Relaxed structures: PbSn on amorphous HfO2

The learned potential PET-MAD made the oxide and the electrode by melting and quenching. DFT then relaxed the atoms toward forces of 0.1 eV/Å.

A periodic stack of oxide and electrode (Hf42O84Pb21Sn21), relaxed in r2SCAN:
168
Lattice="10.5 0 0 0 10.5 0 0 0 27.3987" pbc="T T T"
O 6.587 1.098 0.12
O 3.325 3.93 0.123
O 5.92 5.04 0.051
O 9.313 0.339 0.238
Hf 2.441 2.06 0.323
O 1.217 6.015 0.483
O 8.12 3.592 0.635
Hf 6.157 3.014 0.735
Hf 5.466 7.156 0.687
Hf 5.021 10.485 0.71
O 1.025 8.61 1.017
O 3.879 8.767 0.979
O 3.655 6.367 1.165
O 6.527 8.971 1.153
O 9.365 5.644 1.332
O 4.365 1.902 1.468
O 9.103 8.403 1.456
O 1.778 0.655 1.67
Hf 10.098 3.771 1.708
Hf 10.274 10.164 1.845
O 6.934 6.409 1.942
O 1.661 3.23 2.004
Hf 0.102 7.036 2.144
Hf 3.248 4.651 2.171
O 5.217 4.21 2.295
O 9.988 1.823 2.438
O 6.81 2.353 2.666
O 5.071 10.436 2.764
Hf 7.515 8.32 2.929
O 8.415 10.28 2.935
O 0.506 5.185 3.211
Hf 3.601 9.035 3.244
O 1.927 7.679 3.276
Hf 1.636 1.657 3.511
Hf 6.83 4.762 3.502
O 5.209 7.923 3.483
Hf 5.06 1.836 3.621
O 8.695 3.824 3.704
Hf 8.393 1.581 3.808
O 3.295 2.978 3.826
O 9.212 7.403 3.763
O 3.331 5.533 3.928
O 0.582 10.289 3.853
O 3.243 0.459 4.295
O 6.932 6.331 4.663
O 5.634 3.801 4.801
O 6.572 1.13 4.899
O 0.481 2.531 4.855
O 7.234 8.812 4.914
Hf 10.476 4.418 4.994
Hf 2.256 6.873 5.139
O 3.435 8.539 5.293
Hf 3.765 4.16 5.529
O 9.028 0.75 5.557
Hf 5.46 7.633 5.654
O 0.511 7.782 5.738
O 1.737 4.941 5.843
Hf 8.601 7.217 5.825
Hf 0.116 9.792 5.771
O 9.278 5.403 6.197
O 4.161 6.131 6.19
O 3.84 2.218 6.309
Hf 7.328 10.307 6.287
Hf 3.572 0.263 6.361
O 5.342 9.678 6.51
O 1.657 10.467 6.727
O 8.965 9.053 6.792
O 6.902 7.247 7.034
Pb 9.164 4.294 8.952
Sn 7.047 1.285 9.052
Pb 1.347 2.459 9.067
Pb 6.574 6.3 9.314
Pb 4.18 0.293 9.552
Sn 3.947 7.591 9.863
Pb 4.229 3.933 10.158
Pb 1.502 5.707 10.281
Pb 9.434 7.472 10.355
Sn 1.548 9.244 10.558
Sn 6.594 9.205 10.629
Pb 9.537 0.425 10.686
Sn 7.095 3.316 11.034
Sn 10.286 3.368 11.664
Pb 2.665 1.609 11.839
Sn 4.882 6.965 12.662
Sn 0.091 6.677 13.296
Pb 3.046 4.593 13.47
Sn 2.439 8.593 13.563
Sn 6.266 9.831 13.572
Pb 7.498 5.38 13.932
Pb 7.9 1.969 14.034
Pb 9.42 9.415 14.1
Sn 3.843 0.677 14.564
Sn 0.761 1.148 14.69
Sn 0.071 4.054 14.672
Sn 5.308 3.306 15.136
Sn 6.445 7.8 15.667
Pb 3.307 6.678 15.986
Sn 0.785 8.555 16.772
Sn 8.211 9.861 17.313
Pb 7.99 3.496 17.378
Pb 9.113 6.607 17.54
Pb 5.829 1.284 17.649
Pb 2.674 0.321 17.684
Sn 10.318 1.494 17.677
Sn 3.594 3.496 17.73
Sn 0.809 4.343 17.716
Pb 5.783 5.549 18.19
Sn 5.057 8.687 18.151
Pb 2.432 6.909 18.911
Pb 10.311 9.461 19.553
O 2.352 1.14 20.556
O 6.699 4.916 20.596
O 9.791 6.403 20.59
O 7.115 8.201 21.023
Hf 0.931 2.374 21.183
Hf 7.865 6.448 21.228
O 5.084 10.341 21.344
O 1.343 4.297 21.461
O 9.62 2.004 21.717
Hf 3.672 0.975 22.026
O 4.206 3.091 21.99
Hf 0.496 6.117 22.184
Hf 5.895 4.244 22.3
Hf 6.46 9.407 22.438
O 8.547 10.028 22.512
O 2.568 6.2 22.724
O 6.539 6.084 22.848
O 1.884 2.148 22.978
O 7.514 3.388 23.032
O 9.061 6.234 22.951
O 2.633 9.855 23.057
Hf 2.694 4.113 23.168
O 0.67 7.937 23.227
Hf 8.534 1.431 23.265
O 6.548 0.854 23.377
O 4.855 8.197 23.515
Hf 2.783 7.931 23.819
O 4.591 4.789 23.908
O 0.501 4.851 23.912
Hf 9.567 8.966 23.969
O 4.144 1.176 24.127
O 7.494 8.413 24.083
Hf 8.752 4.678 24.202
O 10.378 0.332 24.34
O 9.333 2.807 24.707
Hf 6.18 7.074 24.663
Hf 2.455 0.387 24.842
O 2.578 3.839 25.186
O 7.138 5.264 25.239
Hf 5.844 1.02 25.316
O 8.022 0.612 25.401
O 2.073 6.608 25.502
O 2.557 9.031 25.597
Hf 4.471 4.604 25.925
O 9.417 8.671 25.883
O 5.608 2.938 26.039
Hf 1.016 4.975 26.01
O 9.53 5.378 25.988
Hf 9.872 1.471 26.07
O 4.642 6.761 26.098
O 5.84 9.663 26.13
O 1.32 1.144 26.303
O 3.778 0.84 26.62
O 7.137 7.383 26.69
Hf 7.871 9.438 26.868
O 0.33 3.225 27.211
Hf 7.954 5.571 27.272
Hf 2.397 7.645 27.3

A periodic stack of oxide and electrode (Hf42O84Pb21Sn21), relaxed in r2SCAN:
168
Lattice="10.5 0 0 0 10.5 0 0 0 27.421" pbc="T T T"
O 5.089 4.104 0.137
Hf 0.615 4.593 0.068
O 0.401 9.565 0.175
O 6.484 6.095 0.43
Hf 0.809 1.024 0.506
O 9.022 7.77 0.53
O 9.047 0.954 0.636
Hf 4.349 6.09 0.627
O 2.804 7.836 0.568
O 7.069 9.591 0.584
Hf 7.443 4.341 0.991
Hf 0.693 7.686 1.002
Hf 3.486 3.143 1.113
O 5.127 1.568 1.23
Hf 7.159 7.774 1.347
O 1.515 3.477 1.64
Hf 3.827 9.373 1.841
O 2.182 10.477 1.8
O 9.318 3.7 1.858
O 0.458 5.856 1.852
O 5.144 7.674 2.043
O 3.81 4.988 2.214
O 0.308 1.233 2.483
O 7.113 2.929 2.535
Hf 8.848 1.645 2.603
O 10.394 8.579 2.717
O 7.001 5.538 2.819
O 3.742 2.591 3.06
O 7.328 0.467 3.215
Hf 5.596 1.714 3.242
Hf 0.341 4.264 3.255
O 7.719 8.072 3.264
O 2.632 8.517 3.332
O 4.552 10.393 3.394
Hf 0.972 10.103 3.563
Hf 3.474 4.341 4.168
O 1.762 5.568 4.234
Hf 6.041 6.98 4.221
O 9.322 2.938 4.267
O 9.449 5.486 4.276
Hf 9.525 7.484 4.277
Hf 7.653 4.327 4.399
O 9.583 0.359 4.499
O 1.638 3.152 4.473
O 5.592 3.515 4.529
O 4.238 6.235 4.636
Hf 2.453 7.361 4.881
O 2.23 0.377 4.974
Hf 7.573 9.897 5.036
O 0.689 8.261 5.101
O 5.834 8.787 5.154
O 5.877 0.971 5.274
Hf 4.188 10.112 5.431
O 6.965 5.847 5.454
O 8.545 8.313 5.694
Hf 9.203 1.825 6.031
Hf 2.155 2.107 6.057
O 7.556 3.084 6.168
O 3.63 3.605 6.152
O 3.368 8.504 6.216
Hf 5.461 2.615 6.396
O 8.088 0.38 6.686
O 3.899 1.186 6.742
O 0.416 2.081 6.967
Pb 0.77 8.983 8.464
Pb 3.818 7.764 8.812
Pb 8.061 9.112 9.226
Sn 5.277 10.457 9.154
Pb 5.778 3.153 9.47
Pb 6.652 6.35 9.753
Pb 10.389 1.161 10.113
Pb 10.166 6.726 10.37
Pb 3.124 1.571 10.588
Sn 8.536 3.82 10.58
Sn 1.069 4.048 10.936
Pb 3.863 5.063 10.913
Sn 1.971 8.916 11.221
Pb 7.149 1.012 11.427
Pb 5.077 8.648 11.638
Pb 8.326 8.295 12.634
Sn 10.498 0.12 12.973
Sn 4.471 1.181 13.394
Sn 8.578 4.036 13.537
Pb 0.806 7.284 13.483
Sn 3.987 5.024 14.048
Sn 6.777 6.203 14.214
Sn 0.943 4.405 14.334
Pb 4.077 8.133 14.65
Sn 1.872 1.682 14.653
Sn 5.988 3.09 14.995
Pb 8.903 1.385 15.122
Sn 6.306 10.223 15.176
Sn 1.27 9.425 15.512
Sn 7.901 6.517 16.918
Sn 4.117 5.813 17.211
Pb 2.347 3.277 17.465
Pb 10.162 4.675 17.474
Sn 9.707 8.895 17.663
Sn 1.443 6.938 17.8
Sn 6.45 3.907 17.863
Pb 3.535 9.116 17.896
Sn 6.851 10.027 18.061
Pb 8.776 1.954 18.199
Sn 1.036 0.639 18.322
Pb 4.63 1.534 18.362
Pb 6.019 7.276 18.99
O 1.067 0.471 20.488
O 3.248 5.44 20.671
O 3.91 1.851 20.825
O 0.28 7.054 20.859
Hf 1.369 5.332 21.01
O 8.871 8.947 21.018
Hf 0.399 9.162 21.296
O 1.169 3.337 21.471
O 7.558 1.63 21.748
O 5.909 4.037 21.749
Hf 4.891 5.922 21.664
O 4.502 7.941 21.687
Hf 2.185 1.56 21.796
O 9.392 4.861 22.046
Hf 5.603 1.98 22.119
O 5.844 10.381 22.185
Hf 9.026 7.002 22.313
Hf 7.99 10.208 22.303
O 6.942 6.258 22.442
O 2.1 9.84 22.487
Hf 4.168 9.497 22.763
O 9.96 10.483 22.859
O 1.626 5.438 22.999
O 0.076 8.093 23.026
Hf 7.549 4.326 23.087
O 3.844 1.222 23.249
O 7.604 8.481 23.321
Hf 0.319 3.861 23.468
O 4.358 6.038 23.553
O 1.433 2.143 23.728
O 6.369 2.734 23.891
O 8.954 6.067 24.115
O 9.031 3.189 24.227
Hf 6.254 7.207 24.343
Hf 0.604 9.55 24.382
O 4.854 8.794 24.492
O 6.635 5.135 24.812
O 3.679 3.754 24.935
Hf 2.688 5.689 24.873
O 2.072 7.681 24.891
Hf 2.954 1.775 25.09
O 0.97 4.53 25.248
O 2.424 10.258 25.27
O 9.757 8.515 25.421
Hf 5.576 3.58 25.564
O 10.217 0.533 25.663
O 7.635 0.446 25.785
O 4.891 1.584 25.764
Hf 8.91 2.119 25.933
O 7.299 7.706 25.944
Hf 9.043 6.634 25.991
O 4.356 6.723 26.042
Hf 3.441 8.594 26.015
O 0.459 6.569 26.777
Hf 8.898 9.663 26.844
O 0.017 2.721 26.942
O 7.16 2.777 26.905
Hf 6.025 0.661 27.104
O 2.537 1.9 27.123
O 8.898 4.906 27.056
O 2.673 5.007 27.2
O 4.521 9.76 27.341

A periodic stack of oxide and electrode (Hf42O84Pb21Sn21), relaxed in r2SCAN:
168
Lattice="10.5 0 0 0 10.5 0 0 0 27.4054" pbc="T T T"
Hf 1.018 1.735 0.009
Hf 3.73 9.264 0.026
Hf 6.091 1.651 0.053
Hf 8.822 4.788 0.085
Hf 8.723 9.615 0.206
O 2.485 0.459 0.491
Hf 6.028 6.767 0.503
O 10.29 8.258 0.532
O 4.989 0.108 0.937
O 2.101 5.593 1.084
O 7.267 8.491 1.116
O 2.284 8.171 1.208
O 7.517 0.776 1.293
O 2.528 3.009 1.343
O 7.407 5.525 1.442
O 5.143 2.634 1.6
O 10.026 5.226 1.644
O 4.746 8.037 1.607
O 0.11 2.381 1.745
O 4.698 5.417 1.71
O 9.753 10.284 1.941
Hf 3.461 1.222 2.273
Hf 1.131 4.155 2.415
Hf 3.298 6.791 2.502
Hf 0.545 8.828 2.532
Hf 6.307 9.698 2.561
Hf 8.943 1.55 2.677
O 7.837 3.291 2.777
Hf 6.01 4.098 2.799
O 1.999 10.357 2.918
O 9.355 7.595 3.309
Hf 8.729 5.684 3.409
O 4.768 0.202 3.494
O 1.464 7.174 3.457
O 2.578 4.884 3.663
O 7.67 0.293 3.763
O 2.652 2.131 3.914
O 10.211 4.144 3.917
O 6.678 5.714 3.92
O 6.169 8.602 4.176
O 3.893 7.245 4.331
O 5.245 3.42 4.516
O 0.201 9.497 4.486
O 9.834 1.533 4.579
Hf 1.54 0.501 4.824
O 9.015 6.026 5.345
Hf 2.124 6.404 5.287
Hf 9.656 7.955 5.401
Hf 4.965 9.734 5.445
Hf 3.013 3.486 5.491
Hf 5.493 6.443 5.518
Hf 8.163 0.592 5.654
O 3.025 10.103 5.667
Hf 10.199 3.351 5.768
O 1.301 4.662 5.97
O 3.781 5.421 6.013
O 6.197 0.754 6.059
O 1.317 2.187 6.065
O 8.211 2.622 6.244
O 0.853 7.534 6.268
Hf 6.079 3.074 6.365
O 8.603 9.332 6.363
O 5.32 8.094 6.577
O 6.322 4.997 6.691
O 4.199 2.758 6.853
Sn 1.437 6.218 8.747
Sn 3.999 0.27 9.113
Pb 6.153 8.496 9.051
Pb 9.59 3.571 9.241
Pb 6.644 5.149 9.337
Sn 0.445 0.726 9.364
Pb 6.381 2.033 9.628
Pb 9.069 6.959 9.886
Sn 8.318 10.368 10.112
Sn 4.014 6.353 10.163
Sn 1.712 8.734 10.34
Pb 2.56 2.653 10.512
Pb 1.137 5.256 11.562
Sn 4.375 9.221 11.583
Sn 8.621 4.343 12.197
Sn 5.728 3.348 12.35
Sn 10.283 1.631 12.382
Pb 7.872 8.093 12.646
Sn 0.286 9.222 12.899
Sn 5.112 6.2 13.044
Pb 7.209 0.758 13.126
Pb 3.523 1.31 13.342
Pb 10.107 5.923 14.416
Pb 4.951 9.093 14.555
Sn 2.833 5.406 14.818
Pb 1.202 2.792 14.872
Sn 2.025 8.463 15.002
Sn 8.851 0.793 15.854
Pb 5.54 2.113 15.95
Pb 6.29 5.229 16.05
Pb 8.068 8.207 15.951
Pb 2.704 0.889 16.792
Pb 9.136 3.724 16.766
Sn 0.247 9.506 17.284
Sn 5.502 8.211 17.625
Pb 3.429 4.069 17.652
Sn 9.984 6.599 17.678
Pb 2.563 7.097 17.739
Sn 6.741 0.365 18.044
Sn 6.398 3.499 18.785
Sn 7.295 6.328 18.843
Pb 9.383 1.514 19.065
O 2.372 0.759 20.096
O 0.728 7.936 20.532
O 3.592 8.806 20.978
Hf 1.749 9.569 21.033
O 3.985 3.582 21.106
O 5.246 0.574 21.23
Hf 3.584 1.654 21.354
O 9.278 5.754 21.443
O 7.311 8.635 21.38
O 8.028 0.941 21.463
O 5.451 6.722 21.738
O 10.46 2.772 21.759
O 7.33 3.516 21.832
Hf 5.281 9.023 21.848
O 0.025 10.427 21.854
Hf 7.482 6.748 22.015
Hf 4.092 5.249 22.128
Hf 0.547 6.845 22.146
O 2.264 5.83 22.203
Hf 8.654 9.894 22.443
Hf 6.551 1.787 22.5
Hf 9.112 4.04 22.465
O 2.453 0.467 22.699
O 9.271 7.828 23.033
Hf 0.521 1.474 23.146
O 1.519 8.432 23.062
O 4.584 1.97 23.285
O 6.745 10.335 23.395
O 7.77 5.306 23.75
O 4.493 8.91 23.688
O 1.971 3.027 23.786
O 10.444 5.562 23.828
O 4.828 4.764 23.885
O 6.892 7.634 23.945
O 9.329 0.552 24.05
O 9.837 3.009 24.214
Hf 2.627 9.446 24.323
O 7.096 2.624 24.387
Hf 8.727 6.86 24.819
Hf 3.427 1.891 24.884
Hf 0.902 4.253 25.036
Hf 6.28 9.211 25.038
O 1.649 0.686 25.059
Hf 6.257 4.416 25.137
Hf 8.695 1.862 25.499
O 4.161 0.018 25.643
O 8.289 8.577 25.85
O 2.237 5.487 26.021
O 2.296 8.376 26.039
O 7.151 0.391 26.162
O 4.831 2.834 26.171
O 2.26 2.974 26.289
O 7.497 5.852 26.26
O 10.067 6.067 26.333
O 5.277 8.199 26.518
O 10.208 3.393 26.607
O 5.084 5.362 26.649
O 9.831 0.743 26.82
O 7.547 3.147 26.929
Hf 1.239 7.022 27.159
Hf 3.458 4.366 27.327
